Relaxed structures from a DFT study of these cases:
- a regular C-C bond with added 2 H near the interface of SiO2 on the polar faces of 4H-SiC (model 4)
- a regular C-C bond near the interface of SiO2 on the polar faces of 4H-SiC (model 4)

They can include metastable forms and reference structures, such as a clean host or a free molecule. Learned potentials proposed many of the starting structures, and made any amorphous part.

A periodic cell (C92H10O62Si118, charge +2), relaxed in r2SCAN:
282
Lattice="11.0972 0 0 -0.4268 11.089 0 -0.2095 -0.4619 25.8273" pbc="T T T"
C 8.882 4.119 0.644
C 10.21 9.21 0.554
C 1.639 0.39 0.707
C 9.733 1.121 0.715
C 6.711 1.916 0.689
C 0.758 3.327 0.708
C 7.172 9.961 0.682
C 4.176 10.665 0.74
C 3.764 2.574 0.825
C 5.918 4.715 0.806
C 2.941 5.534 0.776
C -0.049 6.277 0.761
C 8.041 7.031 0.789
C 5.066 7.736 0.824
C 2.177 8.561 0.762
Si 6.311 0.151 1.245
Si 8.916 10.456 1.247
Si 0.347 1.606 1.334
Si 8.448 2.371 1.289
Si 2.473 3.817 1.344
Si 10.59 4.567 1.333
Si 1.674 6.788 1.296
Si 9.764 7.519 1.302
Si 0.798 9.746 1.303
Si 3.343 0.84 1.365
Si 7.624 5.303 1.363
Si 4.64 6.006 1.351
Si 6.765 8.237 1.375
Si 5.441 3.056 1.506
Si 3.837 8.972 1.506
C 6.344 0.129 3.194
C 0.358 1.599 3.231
C 8.466 2.351 3.21
C 10.598 4.559 3.234
C 1.656 6.792 3.218
C 9.759 7.525 3.217
C 0.79 9.726 3.215
C 8.906 10.462 3.18
C 3.349 0.848 3.263
C 5.471 3.062 3.347
C 2.485 3.815 3.252
C 7.619 5.296 3.26
C 4.65 6.019 3.262
C 6.769 8.257 3.266
C 3.803 8.987 3.346
Si 9.745 1.105 3.825
Si -0.059 6.293 3.836
Si 10.178 9.24 3.838
Si 7.196 9.987 3.834
Si 1.636 0.363 3.853
Si 6.775 1.834 3.869
Si 3.753 2.575 3.895
Si 0.777 3.326 3.855
Si 8.899 4.064 3.859
Si 5.919 4.802 3.896
Si 2.925 5.545 3.851
Si 8.056 7.026 3.861
Si 5.078 7.745 3.903
Si 2.07 8.5 3.873
Si 4.223 10.728 3.881
C 9.743 1.106 5.737
C -0.065 6.287 5.742
C 10.175 9.245 5.742
C 7.19 9.987 5.747
C 1.637 0.366 5.754
C 6.772 1.841 5.771
C 3.767 2.581 5.783
C 0.777 3.324 5.753
C 8.899 4.061 5.758
C 5.918 4.805 5.784
C 2.921 5.547 5.751
C 8.049 7.024 5.762
C 5.064 7.759 5.789
C 2.064 8.504 5.767
C 4.214 10.726 5.775
Si 8.048 0.61 6.382
Si 5.062 1.352 6.389
Si 2.054 2.096 6.373
Si 10.171 2.827 6.378
Si 7.2 3.569 6.385
Si 4.2 4.316 6.369
Si 1.211 5.052 6.364
Si 9.328 5.789 6.374
Si 6.341 6.533 6.391
Si 3.348 7.269 6.385
Si 0.355 8.012 6.376
Si 8.468 8.755 6.372
Si 5.49 9.491 6.396
Si 2.499 10.23 6.381
Si 10.597 10.969 6.367
C 11.023 -0.111 8.272
C 8.046 0.609 8.298
C 5.062 1.351 8.305
C 2.053 2.105 8.277
C 10.168 2.825 8.295
C 7.198 3.572 8.301
C 4.205 4.312 8.269
C 1.211 5.05 8.265
C 9.32 5.789 8.28
C 6.329 6.542 8.292
C 3.346 7.266 8.289
C 0.352 8.015 8.283
C 8.46 8.758 8.278
C 5.483 9.494 8.315
C 2.498 10.233 8.289
Si 3.764 2.586 8.838
Si 1.635 0.378 8.875
Si 9.743 1.101 8.924
Si 6.781 1.84 8.887
Si 0.77 3.339 8.897
Si 8.911 4.07 8.92
Si 5.912 4.819 8.855
Si 2.917 5.535 8.879
Si -0.066 6.279 8.881
Si 8.039 7.03 8.884
Si 5.043 7.771 8.921
Si 2.067 8.502 8.893
Si 10.166 9.258 8.884
Si 7.192 9.982 8.933
Si 4.198 10.714 8.933
C 1.634 0.396 10.757
C 9.724 1.096 10.84
C 6.781 1.851 10.848
C 3.774 2.583 10.767
C 0.765 3.337 10.807
C 8.912 4.076 10.839
C 5.911 4.821 10.794
C 2.924 5.51 10.772
C -0.059 6.279 10.768
C 8.027 7.033 10.76
C 5.038 7.77 10.832
C 2.068 8.498 10.787
C 10.167 9.268 10.772
C 7.184 9.996 10.85
C 4.192 10.721 10.872
Si 5.489 3.091 11.082
Si 9.754 7.527 11.328
Si 3.322 0.876 11.407
Si 0.336 1.604 11.402
Si 2.478 3.787 11.388
Si 7.633 5.318 11.418
Si 4.602 6.041 11.418
Si 1.654 6.754 11.377
Si 6.76 8.263 11.439
Si 0.788 9.752 11.353
Si 6.331 0.126 11.505
Si 8.499 2.364 11.501
Si 10.613 4.597 11.486
Si 3.741 8.986 11.498
Si 8.894 10.451 11.514
H 5.01 2.792 12.951
C 9.767 7.529 13.147
C 1.71 6.681 13.232
C 0.827 9.779 13.202
C 3.295 1.047 13.344
C 0.322 1.598 13.268
C 2.539 3.608 13.305
C 7.628 5.343 13.292
C 4.604 6.012 13.295
C 6.765 8.252 13.334
C 6.333 0.162 13.41
C 8.539 2.371 13.422
C 10.631 4.636 13.508
C 3.72 9.007 13.483
C 8.898 10.413 13.55
C 5.638 3.104 13.802
Si 8.126 7.062 13.834
Si 1.549 0.36 13.893
C 3.114 2.393 13.891
Si 2.933 5.446 13.931
Si 9.78 1.088 14.015
Si 0.715 3.276 14
Si 5.946 4.922 13.978
Si 0.001 6.497 13.962
Si 5.071 7.735 13.963
Si 1.897 8.424 13.964
Si 10.329 9.103 13.963
Si 4.18 10.774 14.041
Si 6.928 1.817 14.132
Si 8.865 4.149 14.053
Si 7.117 9.937 14.088
H 4.958 2.972 14.651
H 3.228 2.446 14.978
C 0.371 8.027 15.177
O 8.441 7.023 15.443
O 1.468 0.442 15.532
O 2.864 5.349 15.543
O 10.04 1.171 15.646
O 0.81 3.011 15.625
O 5.76 5.056 15.589
O 5.317 7.587 15.582
O 7.174 1.805 15.734
O 8.572 4.403 15.663
O 6.741 9.867 15.704
O 4.244 10.728 15.671
Si 0.428 1.521 16.226
H 0.37 8.076 16.259
Si 8.458 5.808 16.531
Si 5.629 6.335 16.593
Si 5.448 10.213 16.669
Si 2.926 5.485 17.166
Si 6.815 1.811 17.314
O 9.809 5.76 17.391
O 7.074 6.166 17.365
O 5.59 2.849 17.507
O 1.458 6.07 17.525
O 4.295 6.32 17.512
O 6.276 0.339 17.637
O 0.548 1.459 17.797
O 4.876 9.168 17.779
O 3.275 4.09 17.894
O 8.073 2.012 18.305
Si -0.002 6.21 18.256
Si 4.554 3.397 18.634
O -0.313 7.772 18.566
O 10.525 10.381 19.169
Si 0.267 0.868 19.283
Si 4.603 9.585 19.35
O 3.843 2.234 19.445
O 3.957 -0.303 19.469
O 5.488 4.279 19.636
O 0.057 5.232 19.557
Si 0.009 8.945 19.64
O 1.61 9.002 19.775
O 10.168 1.774 19.898
Si 8.55 1.968 19.875
O 5.993 9.974 20.01
O 1.641 0.948 20.119
Si 3.258 0.952 20.193
O 2.252 6.457 20.23
O 4.052 8.33 20.215
O 7.985 3.384 20.461
Si 2.543 8.004 20.645
O 7.975 0.752 20.781
Si 1.093 5.44 20.773
Si 6.482 3.881 20.875
O 8.286 9.274 20.945
O -0.503 8.454 21.094
Si 7.088 10.328 21.106
O 1.829 4.14 21.404
O 5.831 2.584 21.579
O 8.569 6.737 21.719
O 3.682 1.075 21.757
Si 9.166 8.238 21.803
O 6.531 5.138 21.881
O 0.402 6.157 22.047
O 2.152 8.194 22.219
Si 4.603 2.158 22.517
O 6.557 10.058 22.611
Si 7.484 6.104 22.752
O 3.825 3.514 22.936
Si 2.471 4.357 22.901
Si 1.397 7.005 23.045
O 2.625 5.937 23.311
O 6.63 7.37 23.382
O 9.192 8.537 23.41
Si 6.244 8.935 23.74
O 5.222 1.534 23.886
O 8.232 5.179 23.896
O 4.637 9.03 23.952
O 2.968 -0.336 24.142
O 0.958 1.416 24.106
O 7.666 2.547 24.05
O 10.133 3.286 24.089
O 1.515 3.891 24.091
O -0.01 10.037 24.069
O 0.337 7.447 24.189
Si 10.379 8.663 24.514
Si 8.658 3.738 24.574
Si 1.465 -0.002 24.672
Si 0.474 2.843 24.684
Si 6.282 2.276 24.859
Si 3.462 9.63 24.87
O 7.04 9.457 25.057
O 5.743 3.834 25.217
O 2.45 8.332 25.202
H 9.53 0.67 25.442
H 2.767 5.083 25.512
H -0.264 5.798 25.493
H 7.792 6.571 25.525
H 3.622 2.124 25.559
H 4.797 7.281 25.558

A periodic cell (C92H10O62Si118, charge +2), relaxed in r2SCAN:
282
Lattice="11.0972 0 0 -0.4268 11.089 0 -0.2095 -0.4619 25.8273" pbc="T T T"
C 10.221 9.215 0.545
C 8.886 4.124 0.633
C 1.649 0.395 0.699
C 9.742 1.127 0.705
C 6.715 1.922 0.679
C 0.763 3.331 0.701
C -0.04 6.28 0.749
C 2.191 8.564 0.748
C 7.181 9.964 0.659
C 4.186 10.67 0.731
C 3.77 2.579 0.818
C 5.925 4.714 0.791
C 2.951 5.537 0.767
C 8.051 7.036 0.775
C 5.072 7.738 0.814
Si 6.316 0.162 1.244
Si 8.925 10.466 1.242
Si 0.354 1.614 1.332
Si 8.452 2.379 1.284
Si 2.476 3.822 1.343
Si 10.594 4.572 1.328
Si 1.68 6.794 1.292
Si 9.773 7.528 1.296
Si 0.803 9.756 1.301
Si 3.348 0.848 1.364
Si 7.632 5.311 1.358
Si 4.644 6.013 1.353
Si 6.771 8.244 1.366
Si 5.444 3.059 1.505
Si 3.846 8.983 1.506
C 6.357 0.132 3.185
C 0.372 1.601 3.225
C 8.478 2.352 3.201
C 2.496 3.816 3.246
C 10.61 4.56 3.226
C 7.63 5.298 3.25
C 1.669 6.795 3.209
C 9.772 7.526 3.206
C 0.804 9.729 3.207
C 8.918 10.464 3.17
C 3.362 0.851 3.257
C 5.482 3.063 3.34
C 4.662 6.021 3.254
C 6.782 8.26 3.252
C 3.817 8.992 3.34
Si 9.76 1.105 3.83
Si -0.044 6.291 3.839
Si 10.193 9.239 3.839
Si 7.211 9.986 3.838
Si 1.653 0.365 3.861
Si 6.789 1.835 3.875
Si 3.768 2.576 3.906
Si 0.792 3.325 3.863
Si 8.913 4.062 3.861
Si 5.933 4.799 3.903
Si 2.941 5.542 3.859
Si 8.071 7.025 3.861
Si 5.095 7.744 3.907
Si 2.086 8.5 3.879
Si 4.239 10.73 3.89
C 9.759 1.108 5.731
C 8.912 4.062 5.749
C 2.936 5.547 5.748
C -0.05 6.289 5.734
C 8.062 7.027 5.748
C 10.19 9.249 5.732
C 7.204 9.989 5.736
C 1.655 0.372 5.752
C 6.785 1.842 5.765
C 3.781 2.583 5.781
C 0.794 3.324 5.751
C 5.93 4.806 5.778
C 5.077 7.762 5.78
C 2.079 8.507 5.762
C 4.229 10.732 5.773
Si 8.066 0.61 6.391
Si 5.077 1.357 6.416
Si 2.078 2.099 6.402
Si 10.19 2.826 6.39
Si 7.215 3.567 6.399
Si 4.217 4.309 6.394
Si 1.228 5.049 6.376
Si 9.343 5.787 6.376
Si 6.357 6.531 6.398
Si 3.365 7.266 6.395
Si 0.372 8.012 6.381
Si 8.485 8.755 6.373
Si 5.505 9.493 6.406
Si 2.517 10.232 6.395
Si -0.479 10.971 6.376
C -0.05 -0.107 8.268
C 8.063 0.612 8.281
C 5.076 1.356 8.313
C 2.084 2.112 8.294
C 10.189 2.828 8.293
C 7.214 3.573 8.29
C 4.221 4.308 8.277
C 1.226 5.05 8.263
C 9.334 5.791 8.267
C 6.342 6.542 8.276
C 3.359 7.264 8.286
C 0.368 8.016 8.274
C 8.477 8.761 8.265
C 5.496 9.499 8.309
C 2.514 10.235 8.287
Si 1.66 0.39 8.905
Si 9.757 1.103 8.929
Si 6.793 1.846 8.923
Si 3.795 2.595 8.934
Si 0.793 3.341 8.927
Si 8.918 4.071 8.925
Si 5.925 4.815 8.894
Si 2.932 5.528 8.902
Si -0.055 6.282 8.887
Si 8.046 7.034 8.882
Si 5.059 7.772 8.926
Si 2.082 8.507 8.903
Si 10.181 9.264 8.887
Si 7.207 9.991 8.934
Si 4.21 10.725 8.958
C 8.044 7.037 10.745
C 1.668 0.4 10.776
C 9.752 1.089 10.828
C 6.813 1.839 10.799
C 3.827 2.593 10.831
C 0.792 3.339 10.822
C 8.926 4.075 10.825
C 5.933 4.821 10.759
C 2.935 5.499 10.777
C -0.047 6.278 10.759
C 5.052 7.77 10.819
C 2.083 8.496 10.78
C 10.185 9.267 10.76
C 7.203 9.989 10.834
C 4.203 10.721 10.874
Si 9.762 7.531 11.327
Si 0.357 1.608 11.423
Si 5.564 3.099 11.409
Si 7.626 5.323 11.406
Si 4.624 6.029 11.408
Si 1.667 6.753 11.379
Si 6.769 8.265 11.436
Si 0.803 9.759 11.364
Si 6.349 0.141 11.491
Si 3.356 0.904 11.497
Si 8.504 2.353 11.48
Si 2.514 3.773 11.478
Si 10.62 4.597 11.496
Si 3.756 8.987 11.507
Si 8.906 10.451 11.515
C 9.759 7.524 13.138
C 1.704 6.684 13.22
C 0.807 9.755 13.199
C 0.326 1.592 13.274
C 5.745 3.142 13.253
C 7.622 5.352 13.279
C 4.599 6.01 13.274
C 6.768 8.252 13.322
C 6.337 0.159 13.388
C 3.272 0.964 13.425
C 8.546 2.365 13.393
C 2.474 3.65 13.397
H 4.759 2.827 13.518
C 10.601 4.641 13.483
C 3.728 8.985 13.476
C 8.898 10.406 13.523
Si 8.125 7.049 13.832
Si 1.571 0.334 13.897
Si 5.926 4.85 13.89
Si 2.925 5.426 13.922
Si -0.004 6.483 13.949
Si 9.77 1.08 13.999
Si 6.866 1.873 14.01
Si 0.714 3.299 13.988
Si 8.861 4.14 14.018
Si 5.081 7.701 13.951
Si 1.892 8.411 13.957
Si 10.332 9.086 13.957
Si 4.167 10.773 14.019
Si 7.116 9.942 14.071
C 3.117 2.384 14.171
H 3.995 2.661 14.75
H 2.475 2.196 15.024
C 0.364 8.007 15.173
O 8.448 7 15.441
O 1.354 0.401 15.537
O 5.695 4.913 15.511
O 2.83 5.42 15.544
O 9.942 1.141 15.642
O 6.968 1.932 15.638
O 0.657 3.019 15.629
O 8.591 4.367 15.633
O 5.361 7.497 15.558
O 6.745 9.861 15.688
O 4.241 10.698 15.651
Si 0.33 1.509 16.207
H 0.363 8.051 16.255
Si 8.464 5.758 16.499
Si 5.617 6.202 16.524
Si 5.449 10.223 16.642
Si 6.745 1.865 17.242
Si 2.9 5.494 17.159
O 7.055 6.032 17.304
O 9.801 5.733 17.386
O 1.448 6.112 17.546
O 4.319 6.251 17.493
O 6.279 0.369 17.585
O 5.521 2.871 17.55
O 0.489 1.453 17.781
O 4.864 9.19 17.76
O 3.184 4.096 17.917
O 8.029 2.063 18.221
Si -0.025 6.207 18.248
O -0.37 7.758 18.582
Si 4.474 3.419 18.652
O 10.481 10.377 19.166
Si 0.217 0.869 19.262
Si 4.576 9.594 19.321
O 3.934 -0.29 19.472
O 3.778 2.256 19.478
O 0.04 5.225 19.554
Si -0.024 8.946 19.627
O 5.395 4.307 19.669
O 1.579 8.995 19.746
Si 8.493 1.986 19.795
O 10.109 1.778 19.864
O 5.965 9.958 20.002
O 1.589 0.939 20.115
Si 3.208 0.954 20.193
O 2.241 6.453 20.234
O 4.025 8.335 20.183
O 7.92 3.392 20.408
Si 2.521 8.008 20.616
O 7.917 0.77 20.714
Si 1.078 5.436 20.76
Si 6.432 3.892 20.858
O 8.274 9.299 20.944
O -0.511 8.473 21.102
Si 7.064 10.347 21.074
O 1.815 4.141 21.407
O 5.799 2.598 21.592
O 8.56 6.756 21.713
O 3.639 1.074 21.764
Si 9.153 8.259 21.793
O 6.522 5.142 21.88
O 0.388 6.155 22.04
O 2.139 8.207 22.197
Si 4.568 2.156 22.513
O 6.549 10.078 22.596
Si 7.479 6.109 22.737
Si 2.454 4.371 22.897
O 3.791 3.504 22.968
Si 1.389 7.014 23.016
O 2.62 5.953 23.299
O 6.635 7.379 23.386
O 9.183 8.552 23.407
Si 6.25 8.948 23.716
O 5.202 1.533 23.885
O 8.233 5.183 23.885
O 7.657 2.549 24.042
O 4.645 9.028 23.952
O 2.972 -0.339 24.135
O 0.993 1.437 24.101
O 10.124 3.262 24.084
O 1.482 3.938 24.094
O -0.019 10.061 24.068
O 0.343 7.466 24.176
Si 10.382 8.675 24.494
Si 8.653 3.739 24.555
Si 1.473 0.009 24.66
Si 0.476 2.854 24.674
Si 6.272 2.276 24.841
Si 3.471 9.634 24.859
O 7.039 9.482 25.045
O 5.747 3.841 25.212
O 2.453 8.339 25.202
H 9.541 0.676 25.432
H 2.775 5.087 25.503
H -0.249 5.803 25.481
H 7.806 6.57 25.511
H 4.802 7.283 25.548
H 3.627 2.128 25.551

A periodic cell (C92H10O62Si118, charge +2), relaxed in r2SCAN:
282
Lattice="11.0972 0 0 -0.4268 11.089 0 -0.2095 -0.4619 25.8273" pbc="T T T"
C 8.883 4.121 0.64
C 10.212 9.213 0.552
C 1.642 0.392 0.705
C 9.735 1.123 0.714
C 6.712 1.917 0.686
C 0.759 3.328 0.707
C 7.174 9.963 0.682
C 4.178 10.667 0.736
C 3.766 2.575 0.824
C 5.919 4.716 0.804
C 2.943 5.535 0.774
C -0.047 6.279 0.758
C 8.043 7.032 0.786
C 5.068 7.737 0.822
C 2.179 8.562 0.758
Si 6.313 0.152 1.249
Si 8.918 10.459 1.25
Si 0.348 1.607 1.337
Si 8.45 2.372 1.292
Si 2.476 3.818 1.347
Si 10.591 4.569 1.335
Si 1.676 6.789 1.296
Si 9.766 7.52 1.303
Si 0.802 9.747 1.304
Si 3.345 0.842 1.367
Si 7.625 5.305 1.364
Si 4.642 6.007 1.354
Si 6.767 8.238 1.377
Si 5.442 3.057 1.509
Si 3.838 8.972 1.506
C 6.346 0.131 3.194
C 0.359 1.6 3.231
C 8.467 2.352 3.21
C 10.598 4.56 3.233
C 1.657 6.793 3.216
C 9.76 7.526 3.215
C 0.791 9.727 3.211
C 8.908 10.463 3.18
C 3.35 0.849 3.262
C 5.473 3.063 3.346
C 2.486 3.816 3.251
C 7.62 5.297 3.259
C 4.652 6.02 3.261
C 6.772 8.259 3.265
C 3.805 8.989 3.344
Si 9.746 1.106 3.83
Si -0.058 6.294 3.837
Si 10.179 9.241 3.84
Si 7.199 9.989 3.838
Si 1.637 0.364 3.855
Si 6.776 1.836 3.875
Si 3.754 2.576 3.899
Si 0.778 3.328 3.857
Si 8.899 4.065 3.863
Si 5.921 4.802 3.9
Si 2.927 5.545 3.853
Si 8.058 7.027 3.864
Si 5.081 7.746 3.904
Si 2.071 8.501 3.873
Si 4.225 10.729 3.884
C 9.744 1.106 5.741
C 2.922 5.548 5.748
C -0.065 6.288 5.74
C 10.177 9.246 5.742
C 7.195 9.989 5.749
C 1.639 0.367 5.752
C 6.773 1.842 5.774
C 3.768 2.582 5.781
C 0.777 3.326 5.75
C 8.897 4.061 5.761
C 5.919 4.804 5.784
C 8.049 7.024 5.761
C 5.068 7.759 5.785
C 2.065 8.507 5.763
C 4.217 10.728 5.775
Si 8.047 0.615 6.394
Si 5.063 1.357 6.4
Si 2.055 2.098 6.378
Si 10.172 2.828 6.381
Si 7.197 3.568 6.397
Si 4.201 4.314 6.376
Si 1.212 5.052 6.362
Si 9.327 5.787 6.375
Si 6.342 6.53 6.397
Si 3.35 7.272 6.38
Si 0.357 8.013 6.375
Si 8.471 8.753 6.374
Si 5.493 9.492 6.394
Si 2.502 10.233 6.381
Si 10.6 10.969 6.37
C -0.069 -0.113 8.276
C 8.041 0.618 8.309
C 5.061 1.356 8.31
C 2.053 2.107 8.271
C 10.169 2.826 8.298
C 7.194 3.571 8.311
C 4.202 4.311 8.266
C 1.21 5.052 8.259
C 9.32 5.786 8.281
C 6.327 6.532 8.293
C 3.349 7.273 8.279
C 0.356 8.014 8.282
C 8.466 8.752 8.282
C 5.491 9.495 8.308
C 2.504 10.237 8.285
Si 1.645 0.385 8.879
Si 9.746 1.1 8.922
Si 6.765 1.851 8.931
Si 3.762 2.59 8.868
Si 0.775 3.341 8.896
Si 8.905 4.065 8.92
Si 5.901 4.805 8.889
Si 2.921 5.539 8.866
Si -0.066 6.277 8.877
Si 8.034 7.02 8.884
Si 5.049 7.771 8.907
Si 2.073 8.508 8.886
Si 10.173 9.255 8.886
Si 7.199 9.983 8.923
Si 4.207 10.719 8.928
C 3.75 2.589 10.745
C 2.92 5.53 10.748
C 1.653 0.397 10.76
C 9.741 1.094 10.847
C 0.766 3.349 10.805
C 5.888 4.802 10.793
C -0.064 6.278 10.765
C 8.026 7.015 10.771
C 5.045 7.777 10.823
C 2.074 8.508 10.778
C 10.179 9.258 10.78
C 7.203 9.985 10.846
C 6.759 1.861 10.872
C 8.905 4.069 10.851
C 4.21 10.719 10.862
Si 9.752 7.516 11.332
Si 3.353 0.893 11.42
Si 0.366 1.613 11.396
Si 5.416 3.083 11.379
Si 2.485 3.809 11.389
Si 7.595 5.29 11.404
Si 4.602 6.045 11.38
Si 1.652 6.765 11.352
Si 6.768 8.255 11.421
Si 0.803 9.763 11.36
Si 6.355 0.124 11.469
Si 8.486 2.345 11.468
Si 10.611 4.593 11.485
Si 3.749 8.992 11.478
Si 8.912 10.445 11.499
C 1.687 6.721 13.204
C 9.743 7.508 13.16
C 0.847 9.811 13.213
C 3.401 1.061 13.347
C 0.389 1.616 13.261
C 5.097 3.144 13.299
C 2.558 3.711 13.3
C 7.55 5.255 13.317
C 4.578 6.055 13.283
C 6.776 8.222 13.329
C 6.386 0.081 13.406
C 8.568 2.353 13.417
C 10.629 4.623 13.52
C 3.737 9.006 13.478
C 8.929 10.402 13.567
H 5.7 2.318 13.709
C 3.657 2.646 13.768
Si 5.791 4.82 13.833
Si 8.102 7.007 13.831
Si 1.688 0.423 13.875
Si 2.895 5.487 13.879
Si 5.073 7.731 13.92
Si 1.897 8.442 13.949
Si 9.888 1.068 14.004
Si 0.828 3.305 13.97
Si -0.001 6.489 13.953
Si 10.359 9.099 13.957
Si 4.183 10.786 14.002
Si 8.872 4.126 14.051
Si 7.169 9.866 14.094
Si 7.173 1.53 14.157
H 3.66 2.651 14.863
C 0.38 8.018 15.174
O 1.54 0.473 15.525
O 2.851 5.443 15.519
O 8.402 6.974 15.453
O 5.379 7.47 15.536
O 10.098 1.197 15.638
O 0.887 3.038 15.612
O 5.591 4.86 15.595
O 4.26 10.713 15.643
O 7.102 1.863 15.712
O 8.545 4.346 15.672
O 6.757 9.86 15.72
Si 0.506 1.552 16.198
H 5.675 4.027 16.16
H 0.371 8.079 16.256
Si 8.452 5.753 16.517
Si 5.577 6.311 16.615
Si 5.44 10.218 16.651
Si 2.867 5.491 17.134
Si 6.796 1.828 17.316
O 7.013 6.011 17.316
O 5.613 2.971 17.414
O 9.762 5.734 17.427
O 1.409 6.052 17.53
O 4.257 6.311 17.521
O 6.208 0.383 17.613
O 0.577 1.484 17.778
O 4.906 9.159 17.765
O 3.264 4.093 17.856
O 8.044 2.021 18.295
Si -0.042 6.2 18.275
Si 4.536 3.421 18.614
O -0.351 7.762 18.576
O -0.548 10.388 19.149
Si 0.285 0.878 19.249
O 3.911 2.169 19.34
Si 4.609 9.561 19.342
O 3.951 -0.341 19.463
O 5.484 4.272 19.616
O 0.033 5.223 19.574
Si 0.009 8.945 19.632
O 1.613 8.971 19.742
O 10.168 1.77 19.86
Si 8.555 1.967 19.87
O 5.994 9.975 19.997
O 1.661 0.971 20.088
Si 3.276 0.941 20.161
O 2.249 6.435 20.213
O 4.058 8.295 20.185
O 7.986 3.388 20.437
Si 2.545 7.982 20.625
O 7.972 0.751 20.763
Si 1.084 5.433 20.778
Si 6.488 3.889 20.868
O 8.288 9.276 20.934
O -0.495 8.479 21.095
Si 7.088 10.325 21.102
O 1.822 4.133 21.404
O 5.833 2.597 21.565
O 3.699 1.1 21.716
O 8.581 6.747 21.713
O 6.541 5.159 21.849
Si 9.174 8.25 21.805
O 0.403 6.166 22.044
O 2.16 8.19 22.195
Si 4.609 2.168 22.512
O 6.555 10.059 22.603
Si 7.493 6.112 22.746
O 3.826 3.521 22.922
Si 2.467 4.359 22.903
Si 1.401 7.014 23.043
O 2.627 5.941 23.298
O 6.633 7.376 23.367
O 9.193 8.55 23.407
Si 6.242 8.938 23.74
O 5.227 1.539 23.872
O 8.231 5.175 23.879
O 4.635 9.035 23.942
O 7.665 2.55 24.042
O 2.97 -0.334 24.134
O 0.97 1.423 24.1
O 10.134 3.284 24.084
O 1.51 3.899 24.089
O -0.01 10.047 24.065
O 0.336 7.458 24.177
Si 10.381 8.674 24.518
Si 8.659 3.737 24.574
Si 1.469 0.003 24.674
Si 0.475 2.844 24.688
Si 6.284 2.277 24.861
Si 3.464 9.633 24.87
O 7.038 9.458 25.053
O 5.745 3.835 25.212
O 2.451 8.335 25.194
H 9.531 0.672 25.441
H 2.77 5.082 25.511
H -0.263 5.799 25.49
H 7.793 6.573 25.522
H 3.623 2.126 25.557
H 4.799 7.281 25.556
